Relaxed structures: P6/mmm YB2(10-10) on Pnma Pt3Ge2(100)

4 cells of YB2(10-10) on 1 of Pt3Ge2(100), with [1-210] along [001]; the film is strained by +4.4% and −2.0% in the plane and −0.2% along its normal. The learned potential PET-MAD placed the film on the substrate, for up to three pairs of terminations. DFT then relaxed up to 6 Å on each side of the interface, with the rest of the substrate held and the rest of the film rigid, and the same atoms of each slab alone.

The interface (40 B, 16 Ge, 24 Pt and 20 Y atoms), relaxed in r2SCAN+rVV10:
100
Lattice="6.879 0 0 0 7.5684 0 0 0 38.4" pbc="T T F"
Pt 2.88 1.888 6.77
Pt 5.719 1.89 6.766
Ge 0.861 0.274 7.046
Ge 0.865 3.503 7.058
Ge 4.294 4.021 7.162
Ge 4.297 7.329 7.167
Pt 2.307 5.674 7.435
Pt 6.305 5.672 7.406
Pt 6.027 0.404 9.046
Pt 6.018 3.375 9.049
Pt 2.555 0.417 9.064
Pt 2.561 3.363 9.068
Ge 2.568 5.675 10.023
Ge 6.034 5.675 9.989
Ge 4.311 1.888 10.222
Ge 0.834 1.892 10.264
Pt 0.847 4.233 11.272
Pt 4.312 4.236 11.254
Pt 0.845 7.118 11.274
Pt 4.312 7.115 11.254
Pt 0.646 1.891 12.807
Pt 4.498 1.89 12.789
Ge 2.576 0.173 13.164
Ge 2.576 3.607 13.168
Ge 6.012 3.978 13.261
Ge 6.012 7.373 13.265
Pt 1.066 5.675 13.629
Pt 4.06 5.674 13.608
Pt 0.857 0.401 15.202
Pt 4.293 0.392 15.194
Pt 0.851 3.379 15.201
Pt 4.299 3.387 15.194
Ge 0.881 5.674 16.244
Ge 4.275 5.674 16.244
Ge 2.578 1.892 16.255
Ge 6.008 1.887 16.261
Pt 2.578 4.031 17.523
Pt 6.021 4.05 17.521
Pt 2.579 7.319 17.524
Pt 6.021 7.295 17.52
B 0.86 3.842 18.881
B 4.3 3.84 18.878
B 0.86 7.506 18.881
B 4.3 7.507 18.878
Y 2.58 1.889 19.524
Y 6.02 1.889 19.513
Y 2.581 5.674 19.779
Y 6.019 5.673 19.784
B 0.86 0.011 20.612
B 4.3 0.01 20.611
B 0.86 3.767 20.612
B 4.3 3.768 20.611
B 2.579 0.022 21.604
B 6.019 0.022 21.605
B 2.579 3.756 21.604
B 6.019 3.756 21.605
Y 0.86 1.889 22.503
Y 4.299 1.889 22.502
Y 0.86 5.673 22.533
Y 4.298 5.673 22.533
B 2.58 0.009 23.475
B 6.019 0.01 23.474
B 2.58 3.769 23.474
B 6.019 3.768 23.474
B 0.86 3.781 24.45
B 4.299 3.781 24.45
B 0.86 7.565 24.45
B 4.299 7.565 24.45
Y 2.579 1.889 25.383
Y 6.019 1.889 25.383
Y 2.579 5.674 25.383
Y 6.019 5.674 25.383
B 0.859 3.781 26.316
B 4.299 3.781 26.316
B 0.859 7.565 26.316
B 4.299 7.565 26.316
B 2.581 3.781 27.276
B 6.02 3.781 27.276
B 2.581 7.565 27.276
B 6.02 7.565 27.276
Y 0.861 1.89 28.265
Y 4.301 1.89 28.265
Y 0.861 5.674 28.265
Y 4.301 5.674 28.265
B 2.579 3.782 29.112
B 6.019 3.782 29.112
B 2.579 7.566 29.112
B 6.019 7.566 29.112
B 0.861 3.782 30.041
B 4.301 3.782 30.041
B 0.861 7.567 30.041
B 4.301 7.567 30.041
Y 2.58 1.895 31.395
Y 6.019 1.895 31.395
Y 2.58 5.679 31.395
Y 6.019 5.679 31.395
B 0.861 0.007 31.665
B 4.301 0.007 31.665
B 0.861 3.791 31.665
B 4.301 3.791 31.665

The strained slab of P6/mmm YB2(10-10) alone (40 B and 20 Y atoms), relaxed in r2SCAN+rVV10:
60
Lattice="6.879 0 0 0 7.5684 0 0 0 25.6" pbc="T T F"
B 0.875 0.009 6.506
B 4.278 0.009 6.506
B 0.839 3.793 6.506
B 4.315 3.793 6.506
Y 2.577 1.903 6.788
Y 6.016 1.887 6.789
Y 2.577 5.671 6.788
Y 6.016 5.687 6.787
B 0.851 3.783 8.129
B 4.304 3.784 8.129
B 0.865 7.567 8.129
B 4.291 7.566 8.129
B 2.576 3.777 9.058
B 6.016 3.777 9.063
B 2.576 7.562 9.063
B 6.016 7.562 9.058
Y 0.857 1.889 9.921
Y 4.296 1.889 9.921
Y 0.857 5.673 9.921
Y 4.296 5.673 9.922
B 2.576 3.779 10.909
B 6.016 3.779 10.911
B 2.576 7.563 10.911
B 6.016 7.563 10.909
B 0.856 3.78 11.868
B 4.296 3.78 11.868
B 0.856 7.564 11.868
B 4.296 7.564 11.868
Y 2.576 1.888 12.801
Y 6.016 1.888 12.801
Y 2.576 5.673 12.801
Y 6.016 5.673 12.801
B 0.856 3.78 13.734
B 4.296 3.78 13.734
B 0.856 7.564 13.734
B 4.296 7.564 13.734
B 2.578 3.78 14.694
B 6.017 3.78 14.694
B 2.578 7.564 14.694
B 6.017 7.564 14.694
Y 0.858 1.889 15.683
Y 4.298 1.889 15.683
Y 0.858 5.673 15.683
Y 4.298 5.673 15.683
B 2.576 3.781 16.53
B 6.015 3.781 16.53
B 2.576 7.565 16.53
B 6.015 7.565 16.53
B 0.858 3.781 17.458
B 4.298 3.781 17.458
B 0.858 7.566 17.458
B 4.298 7.566 17.458
Y 2.577 1.894 18.812
Y 6.016 1.894 18.812
Y 2.577 5.678 18.812
Y 6.016 5.678 18.812
B 0.858 0.006 19.083
B 4.297 0.006 19.083
B 0.858 3.79 19.083
B 4.297 3.79 19.083

The interface (40 B, 16 Ge, 24 Pt and 20 Y atoms), relaxed in r2SCAN+rVV10:
100
Lattice="6.879 0 0 0 7.5684 0 0 0 38.4" pbc="T T F"
Pt 2.88 1.888 6.62
Pt 5.719 1.89 6.616
Ge 0.861 0.274 6.896
Ge 0.865 3.503 6.908
Ge 4.294 4.021 7.012
Ge 4.297 7.329 7.017
Pt 2.307 5.674 7.285
Pt 6.305 5.672 7.256
Pt 2.555 0.417 8.914
Pt 6.027 0.404 8.896
Pt 2.561 3.363 8.918
Pt 6.018 3.375 8.899
Ge 6.034 5.675 9.84
Ge 2.568 5.675 9.873
Ge 0.834 1.892 10.114
Ge 4.311 1.888 10.072
Pt 0.847 4.233 11.122
Pt 4.312 4.236 11.104
Pt 0.845 7.118 11.124
Pt 4.312 7.115 11.104
Pt 0.65 1.891 12.639
Pt 4.502 1.891 12.618
Ge 2.579 0.163 13.029
Ge 2.58 3.619 13.022
Ge 6.014 3.972 13.121
Ge 6.013 7.377 13.117
Pt 1.074 5.675 13.493
Pt 4.064 5.675 13.474
Pt 4.317 0.41 15.048
Pt 4.303 3.371 15.045
Pt 0.833 0.416 15.058
Pt 0.847 3.366 15.056
Ge 2.577 1.886 16.125
Ge 6.01 1.898 16.138
Ge 0.89 5.675 16.053
Ge 4.26 5.675 16.05
Pt 2.576 4.039 17.456
Pt 6.017 4.068 17.451
Pt 2.576 7.307 17.453
Pt 6.017 7.3 17.462
Y 0.854 1.893 18.763
Y 4.3 1.893 18.765
Y 0.858 5.677 19.022
Y 4.296 5.677 19.021
B 2.577 0.015 19.943
B 6.016 0.013 19.939
B 2.578 3.771 19.942
B 6.016 3.772 19.941
B 0.858 0.025 20.872
B 4.297 0.026 20.872
B 0.858 3.76 20.873
B 4.298 3.76 20.873
Y 2.578 1.893 21.782
Y 6.017 1.892 21.782
Y 2.578 5.677 21.824
Y 6.017 5.677 21.827
B 0.858 0.012 22.719
B 4.297 0.011 22.719
B 0.858 3.774 22.719
B 4.297 3.774 22.719
B 2.578 0.008 23.709
B 6.017 0.008 23.71
B 2.578 3.777 23.709
B 6.017 3.778 23.709
Y 0.858 1.893 24.653
Y 4.298 1.893 24.653
Y 0.858 5.677 24.653
Y 4.298 5.677 24.653
B 2.578 0 25.586
B 6.017 0 25.586
B 2.578 3.785 25.586
B 6.017 3.785 25.586
B 0.858 0 26.567
B 4.298 0 26.567
B 0.858 3.784 26.567
B 4.298 3.784 26.567
Y 2.579 1.893 27.501
Y 6.019 1.893 27.501
Y 2.579 5.677 27.501
Y 6.019 5.677 27.501
B 0.856 0 28.421
B 4.296 0 28.421
B 0.856 3.785 28.421
B 4.296 3.785 28.421
B 2.581 0 29.395
B 6.02 0 29.395
B 2.581 3.784 29.395
B 6.02 3.784 29.395
Y 0.864 1.893 30.342
Y 4.303 1.893 30.342
Y 0.864 5.677 30.342
Y 4.303 5.677 30.342
B 2.579 0.001 31.36
B 6.018 0.001 31.36
B 2.579 3.786 31.36
B 6.018 3.786 31.36
B 0.861 0 31.861
B 4.301 0 31.861
B 0.861 3.784 31.861
B 4.301 3.784 31.861

The strained slab of P6/mmm YB2(10-10) alone (40 B and 20 Y atoms), relaxed in r2SCAN+rVV10:
60
Lattice="6.879 0 0 0 7.5684 0 0 0 26.88" pbc="T T F"
Y 0.858 1.897 7.006
Y 4.298 1.896 7.006
Y 0.858 5.681 7.006
Y 4.298 5.68 7.006
B 2.578 0.002 8
B 6.017 0.001 8
B 2.578 3.786 8
B 6.017 3.786 8
B 0.858 0.002 8.921
B 4.298 0.003 8.921
B 0.858 3.787 8.921
B 4.298 3.787 8.921
Y 2.578 1.895 9.832
Y 6.017 1.895 9.832
Y 2.578 5.679 9.832
Y 6.017 5.679 9.832
B 0.858 0.003 10.792
B 4.298 0.003 10.792
B 0.858 3.787 10.792
B 4.298 3.787 10.792
B 2.578 0.003 11.761
B 6.017 0.003 11.761
B 2.578 3.787 11.761
B 6.017 3.787 11.761
Y 0.858 1.895 12.708
Y 4.298 1.895 12.708
Y 0.858 5.679 12.708
Y 4.298 5.679 12.708
B 2.577 0.002 13.641
B 6.017 0.002 13.641
B 2.577 3.787 13.641
B 6.017 3.787 13.641
B 0.858 0.002 14.623
B 4.297 0.002 14.623
B 0.858 3.786 14.623
B 4.297 3.786 14.623
Y 2.579 1.895 15.556
Y 6.018 1.895 15.556
Y 2.579 5.679 15.556
Y 6.018 5.679 15.556
B 0.856 0.002 16.476
B 4.296 0.002 16.476
B 0.856 3.786 16.476
B 4.296 3.786 16.476
B 2.581 0.001 17.45
B 6.02 0.001 17.45
B 2.581 3.786 17.45
B 6.02 3.786 17.45
Y 0.864 1.895 18.397
Y 4.303 1.895 18.397
Y 0.864 5.679 18.397
Y 4.303 5.679 18.397
B 2.578 0.003 19.416
B 6.018 0.003 19.416
B 2.578 3.788 19.416
B 6.018 3.788 19.416
B 0.861 0.002 19.916
B 4.301 0.002 19.916
B 0.861 3.786 19.916
B 4.301 3.786 19.916
